Relaxed structures: P63cm YInO3(11-20) on F-43m BeTe(110)

1 cell of YInO3(11-20) on 6 of BeTe(110), with [1-100] along [001]; the film is strained by +3.9% and −2.4% in the plane and −0.7% along its normal. The learned potential PET-MAD placed the film on the substrate, for up to three pairs of terminations. DFT then relaxed up to 6 Å on each side of the interface, with the rest of the substrate held and the rest of the film rigid, and the same atoms of each slab alone.

The interface (60 Be, 36 In, 108 O, 60 Te and 36 Y atoms), relaxed in r2SCAN+rVV10:
300
Lattice="0 11.2897 0 -11.9745 0 0 0 0 51.2" pbc="T T F"
Te -11.969 1.301 6.666
Te -7.978 1.301 6.666
Te -3.986 1.301 6.666
Te -11.969 6.946 6.666
Te -7.978 6.946 6.666
Te -3.986 6.946 6.666
Be -9.974 2.413 7.307
Be -5.982 2.413 7.307
Be -1.991 2.413 7.307
Be -9.974 8.058 7.307
Be -5.982 8.058 7.307
Be -1.991 8.058 7.307
Be -11.972 0.013 8.747
Be -7.981 0.013 8.747
Be -3.989 0.013 8.747
Be -11.972 5.658 8.747
Be -7.981 5.658 8.747
Be -3.989 5.658 8.747
Te -9.976 4.237 8.83
Te -5.985 4.237 8.83
Te -1.993 4.237 8.83
Te -9.976 9.882 8.83
Te -5.985 9.882 8.83
Te -1.993 9.882 8.83
Te -11.973 1.399 10.794
Te -7.981 1.399 10.794
Te -3.99 1.399 10.794
Be -9.977 2.812 10.821
Be -5.985 2.812 10.821
Be -1.994 2.812 10.821
Te -11.973 7.044 10.794
Te -7.981 7.044 10.794
Te -3.99 7.044 10.794
Be -9.977 8.457 10.821
Be -5.985 8.457 10.821
Be -1.994 8.457 10.821
Be -7.983 0 12.791
Be -3.992 0 12.791
Be 0 0 12.791
Te -9.979 4.234 12.791
Te -5.987 4.234 12.791
Te -1.996 4.234 12.791
Be -7.983 5.645 12.791
Be -3.992 5.645 12.791
Be 0 5.645 12.791
Te -9.979 9.879 12.791
Te -5.987 9.879 12.791
Te -1.996 9.879 12.791
Te -7.983 1.411 14.787
Te -3.992 1.411 14.787
Te 0 1.411 14.787
Be -9.979 2.822 14.787
Be -5.987 2.822 14.787
Be -1.996 2.822 14.787
Te -7.983 7.056 14.787
Te -3.992 7.056 14.787
Te 0 7.056 14.787
Be -9.979 8.467 14.787
Be -5.987 8.467 14.787
Be -1.996 8.467 14.787
Be -7.983 0 16.782
Be -3.992 0 16.782
Be 0 0 16.782
Te -9.979 4.234 16.782
Te -5.987 4.234 16.782
Te -1.996 4.234 16.782
Be -7.983 5.645 16.782
Be -3.992 5.645 16.782
Be 0 5.645 16.782
Te -9.979 9.879 16.782
Te -5.987 9.879 16.782
Te -1.996 9.879 16.782
Te -7.983 1.411 18.778
Te -3.992 1.411 18.778
Te 0 1.411 18.778
Be -9.979 2.822 18.778
Be -5.987 2.822 18.778
Be -1.996 2.822 18.778
Te -7.983 7.056 18.778
Te -3.992 7.056 18.778
Te 0 7.056 18.778
Be -9.979 8.467 18.778
Be -5.987 8.467 18.778
Be -1.996 8.467 18.778
Te -5.987 4.3 20.708
Te -5.989 9.834 20.748
Be -3.977 11.235 20.729
Be -0.001 11.236 20.73
Te -9.996 4.277 20.763
Te -1.98 4.286 20.752
Be -11.973 5.695 20.778
Be -8.002 5.684 20.823
Be -3.975 5.695 20.842
Te -9.972 9.836 20.793
Te -1.998 9.828 20.799
Be -7.994 11.253 20.754
Be -5.985 2.709 22.477
Te -3.942 1.44 22.622
Te -11.972 1.392 22.684
Te -8.037 1.441 22.682
Be -9.995 2.815 22.688
Be -1.983 2.808 22.654
Te -11.973 7.106 22.831
Be -5.992 8.413 22.759
Te -7.989 6.999 22.928
Be -9.919 8.49 22.861
Be -2.051 8.511 22.895
Te -3.986 7.015 22.969
Be -11.962 5.268 24.32
Be -11.969 10.955 24.328
Te -5.997 10.203 24.376
Te -5.974 3.988 24.547
Be -3.853 0.371 24.833
Te -10.083 3.974 24.843
Te -1.912 4.011 24.78
Be -8.106 0.302 24.918
Te -9.97 9.871 24.899
Te -2 9.924 24.922
Be -8.188 5.457 24.993
Be -3.767 5.497 25.086
O -3.999 1.214 26.083
O -7.986 1.09 26.225
In -6.011 1.828 26.507
O -8.05 5.843 26.466
O -3.88 5.842 26.589
In -5.957 5.597 26.895
In -6.009 9.417 26.942
O -4.078 9.239 27.344
O -7.909 9.519 27.512
O -6.413 3.67 27.788
O -5.673 0.264 27.909
Y -2.585 3.803 27.926
Y -8.847 3.926 27.929
O -6.297 7.348 27.902
Y -2.748 7.664 27.936
Y -9.187 11.246 27.903
Y -3.33 11.246 27.938
O -11.436 0.037 28.037
Y -8.735 7.584 27.971
O -0.447 7.567 27.976
O -0.37 3.816 28.131
O -2.127 1.75 28.68
O -9.877 5.684 28.689
In -11.923 1.887 28.781
O -9.757 2.147 28.788
In -0.018 5.743 28.835
In -11.965 9.451 28.815
O -2.042 9.669 28.865
O -2.183 5.666 28.974
O -9.943 9.17 29.038
O -3.921 3.612 29.731
O -8.119 0.076 29.832
In -6.03 0.063 29.941
In -5.977 3.767 29.899
O -3.876 7.695 29.907
O -8.055 4.012 30
In -5.937 7.564 29.963
O -8.024 7.394 30.069
O -3.956 0.04 30.151
Y -8.82 1.933 30.946
O -6.344 1.95 30.918
Y -2.787 1.899 30.934
O -0.287 1.925 30.93
O -5.586 5.639 30.9
O -6.32 9.451 30.9
O -11.611 5.687 30.974
Y -9.231 5.707 30.986
Y -3.21 5.683 30.96
O -0.318 9.45 31.03
Y -8.813 9.455 30.958
Y -2.766 9.453 30.986
O -9.921 0.07 31.826
O -2.069 3.93 31.874
O -2.058 7.389 31.909
In 0 0.049 31.985
In -11.968 3.807 31.989
In -11.97 7.57 31.983
O -2.065 0.062 32.134
O -9.918 3.634 32.063
O -9.922 7.723 32.058
O -3.935 2.08 32.946
O -8.052 5.707 32.87
O -3.93 9.281 32.942
In -5.983 1.925 33.022
In -5.987 5.693 33.021
In -5.981 9.451 33.016
O -8.048 1.788 33.122
O -8.049 9.62 33.119
O -3.936 5.682 33.211
O -5.613 0.035 34.014
O -6.312 3.814 34.013
O -6.311 7.581 34.014
O -11.599 0.035 34.105
Y -9.211 0.048 34.059
Y -3.225 0.047 34.061
Y -8.789 3.82 34.054
Y -2.801 3.819 34.064
O -0.326 3.814 34.107
Y -8.789 7.584 34.053
Y -2.801 7.583 34.065
O -0.325 7.58 34.105
O -9.924 5.681 34.908
O -2.061 1.788 34.997
O -2.061 9.621 34.999
In -11.97 1.925 35.097
In 0 5.694 35.099
In -11.968 9.451 35.103
O -9.922 2.078 35.172
O -2.065 5.707 35.249
O -9.918 9.279 35.177
O -8.052 0.062 35.984
In -5.987 0.049 36.136
O -3.93 3.636 36.057
In -5.981 3.806 36.13
In -5.983 7.57 36.136
O -3.935 7.724 36.061
O -8.049 3.975 36.233
O -8.048 7.433 36.236
O -3.936 0.038 36.325
O -6.311 1.936 37.128
O -5.613 5.679 37.129
O -6.312 9.459 37.127
Y -8.789 1.939 37.167
Y -2.801 1.938 37.18
O -0.325 1.936 37.22
O -11.599 5.68 37.22
Y -9.211 5.693 37.173
Y -3.225 5.692 37.175
Y -8.789 9.465 37.169
Y -2.801 9.464 37.178
O -0.326 9.459 37.221
O -9.924 0.036 38.022
O -2.061 3.976 38.114
O -2.061 7.433 38.111
In 0 0.049 38.214
In -11.968 3.807 38.218
In -11.97 7.57 38.212
O -9.918 3.634 38.291
O -9.922 7.723 38.287
O -2.065 0.062 38.363
O -8.052 5.707 39.098
O -3.935 2.08 39.175
O -3.93 9.281 39.171
In -5.981 9.451 39.245
In -5.983 1.925 39.251
In -5.987 5.693 39.25
O -8.049 9.62 39.348
O -8.048 1.788 39.351
O -3.936 5.682 39.44
O -11.56 0.049 40.319
O -5.636 0.042 40.28
Y -3.277 0.046 40.284
Y -9.17 0.053 40.276
Y -8.727 3.824 40.276
O -6.28 3.809 40.271
Y -2.861 3.795 40.291
O -0.369 3.804 40.317
Y -8.73 7.572 40.273
O -6.279 7.578 40.27
Y -2.859 7.583 40.29
O -0.367 7.577 40.315
O -9.948 5.693 41.108
O -2.05 1.741 41.206
In -11.943 1.934 41.239
In -0.036 5.692 41.229
In -11.943 9.45 41.235
O -2.049 9.639 41.203
O -9.893 2.133 41.379
O -9.893 9.259 41.377
O -2.111 5.69 41.458
O -8.151 0.05 42.221
O -3.877 3.563 42.333
O -3.877 7.82 42.332
In -6.039 0.047 42.487
In -5.964 3.812 42.481
O -8.071 4.043 42.466
O -8.072 7.345 42.463
In -5.965 7.575 42.481
O -3.927 0.047 42.593
O -6.485 1.941 43.316
Y -2.692 1.884 43.329
O -0.3 1.926 43.318
Y -8.805 1.975 43.32
O -11.681 5.695 43.313
Y -9.328 5.695 43.287
O -5.422 5.693 43.285
Y -8.806 9.414 43.32
O -6.486 9.445 43.317
Y -2.69 9.499 43.326
O -0.3 9.461 43.315
Y -3.162 5.693 43.365
In -11.895 0.048 44.308
O -9.901 0.048 44.297
In -0.021 3.808 44.3
In -0.02 7.581 44.299
O -9.995 3.691 44.425
O -2.03 3.912 44.392
O -2.029 7.474 44.389
O -9.994 7.697 44.425
O -1.93 0.048 44.549

The strained slab of P63cm YInO3(11-20) alone (36 In, 108 O and 36 Y atoms), relaxed in r2SCAN+rVV10:
180
Lattice="0 11.2897 0 -11.9745 0 0 0 0 32" pbc="T T F"
O -7.921 5.685 7.085
O -4.003 2.048 7.213
O -4.003 9.323 7.213
O -8.014 1.819 7.253
In -6.004 1.928 7.321
In -5.908 5.684 7.312
O -3.914 5.685 7.348
In -6.004 9.442 7.321
O -8.014 9.55 7.255
Y -9.144 0.041 8.248
O -11.398 0.041 8.343
O -5.693 0.04 8.298
Y -3.334 0.041 8.335
Y -8.679 3.85 8.295
O -6.273 3.809 8.298
Y -2.822 3.764 8.298
O -0.507 3.793 8.31
Y -8.679 7.52 8.295
O -6.272 7.561 8.297
Y -2.821 7.607 8.3
O -0.506 7.577 8.314
O -9.908 5.685 9.029
In -11.951 1.922 9.143
In -0.046 5.684 9.137
In -11.951 9.449 9.143
O -2.084 1.688 9.161
O -2.083 9.684 9.161
O -9.863 2.177 9.293
O -9.864 9.192 9.294
O -2.158 5.685 9.41
O -8.105 0.037 10.159
O -3.898 3.608 10.246
O -3.896 7.767 10.248
In -6.027 0.04 10.384
In -5.949 3.799 10.38
O -8.032 3.99 10.414
O -8.033 7.38 10.412
In -5.949 7.571 10.378
O -3.961 0.038 10.511
Y -8.85 1.93 11.328
O -6.352 1.925 11.298
Y -2.745 1.916 11.344
O -0.283 1.925 11.344
O -11.619 5.68 11.337
Y -9.255 5.684 11.335
O -5.561 5.686 11.298
Y -3.171 5.685 11.348
Y -8.853 9.439 11.326
O -6.354 9.442 11.297
O -0.285 9.449 11.348
Y -2.742 9.46 11.344
O -9.916 0.042 12.198
O -2.057 3.944 12.285
O -2.056 7.425 12.285
In -11.972 0.044 12.367
O -9.915 3.629 12.445
In -11.965 3.801 12.371
In -11.967 7.564 12.365
O -9.919 7.718 12.44
O -2.062 0.056 12.516
O -3.932 2.074 13.328
O -8.049 5.701 13.252
O -3.927 9.275 13.324
In -5.98 1.92 13.404
In -5.984 5.688 13.403
In -5.978 9.446 13.398
O -8.045 1.782 13.504
O -8.046 9.614 13.501
O -3.933 5.677 13.593
Y -9.208 0.042 14.441
O -5.61 0.029 14.396
Y -3.222 0.041 14.443
Y -8.786 3.814 14.437
O -6.309 3.808 14.395
Y -2.798 3.813 14.446
Y -8.786 7.578 14.435
O -6.309 7.575 14.396
Y -2.798 7.577 14.447
O -11.596 0.029 14.488
O -0.323 3.808 14.489
O -0.322 7.575 14.487
O -9.921 5.676 15.29
O -2.058 1.782 15.379
O -2.058 9.615 15.381
In -11.967 1.919 15.479
In -11.972 5.688 15.481
In -11.965 9.446 15.486
O -9.919 2.073 15.555
O -2.062 5.701 15.631
O -9.915 9.273 15.559
O -8.049 0.056 16.366
O -3.927 3.63 16.439
O -3.932 7.719 16.443
In -5.984 0.043 16.518
In -5.978 3.801 16.512
In -5.98 7.564 16.518
O -8.046 3.97 16.616
O -8.045 7.427 16.618
O -3.933 0.032 16.707
Y -8.786 1.933 17.55
O -6.309 1.93 17.51
O -5.61 5.674 17.511
O -6.309 9.453 17.509
Y -2.798 1.932 17.562
O -0.322 1.93 17.602
O -11.596 5.674 17.602
Y -9.208 5.687 17.555
Y -3.222 5.686 17.557
Y -8.786 9.459 17.551
Y -2.798 9.458 17.561
O -0.323 9.453 17.603
O -9.921 0.031 18.404
O -2.058 3.97 18.496
O -2.058 7.427 18.493
In -11.972 0.044 18.596
In -11.965 3.801 18.6
In -11.967 7.564 18.594
O -2.062 0.056 18.745
O -9.915 3.629 18.674
O -9.919 7.718 18.669
O -8.049 5.701 19.48
In -5.98 1.92 19.633
O -3.932 2.074 19.557
In -5.984 5.688 19.632
O -3.927 9.275 19.553
In -5.978 9.446 19.627
O -8.045 1.782 19.733
O -8.046 9.614 19.73
O -3.933 5.677 19.822
O -11.556 0.043 20.701
Y -9.167 0.047 20.658
O -5.633 0.036 20.662
Y -3.274 0.04 20.666
Y -8.724 3.818 20.658
O -6.277 3.803 20.653
Y -2.859 3.789 20.674
O -0.366 3.798 20.699
Y -8.727 7.566 20.655
O -6.276 7.573 20.653
Y -2.856 7.577 20.672
O -0.364 7.572 20.697
O -9.945 5.687 21.49
O -2.047 1.735 21.588
In -11.94 1.928 21.621
In -0.033 5.686 21.611
In -11.94 9.445 21.617
O -2.046 9.634 21.585
O -9.89 2.128 21.761
O -2.108 5.684 21.84
O -9.89 9.253 21.759
O -8.148 0.044 22.603
O -3.874 3.557 22.715
O -3.874 7.815 22.715
O -8.068 4.037 22.848
O -8.069 7.339 22.845
In -6.036 0.042 22.869
In -5.961 3.806 22.863
In -5.962 7.569 22.863
O -3.924 0.041 22.975
O -6.482 1.935 23.698
Y -2.688 1.878 23.711
O -0.297 1.92 23.7
Y -8.802 1.969 23.702
O -11.678 5.689 23.695
Y -9.325 5.689 23.669
O -5.419 5.688 23.667
Y -3.159 5.687 23.747
Y -8.803 9.408 23.702
O -6.483 9.439 23.699
Y -2.687 9.493 23.708
O -0.297 9.456 23.697
In -11.892 0.042 24.691
O -9.898 0.042 24.679
In -0.018 3.802 24.682
In -0.017 7.575 24.681
O -9.992 3.685 24.807
O -2.026 3.906 24.774
O -2.026 7.468 24.771
O -9.991 7.692 24.807
O -1.927 0.042 24.931
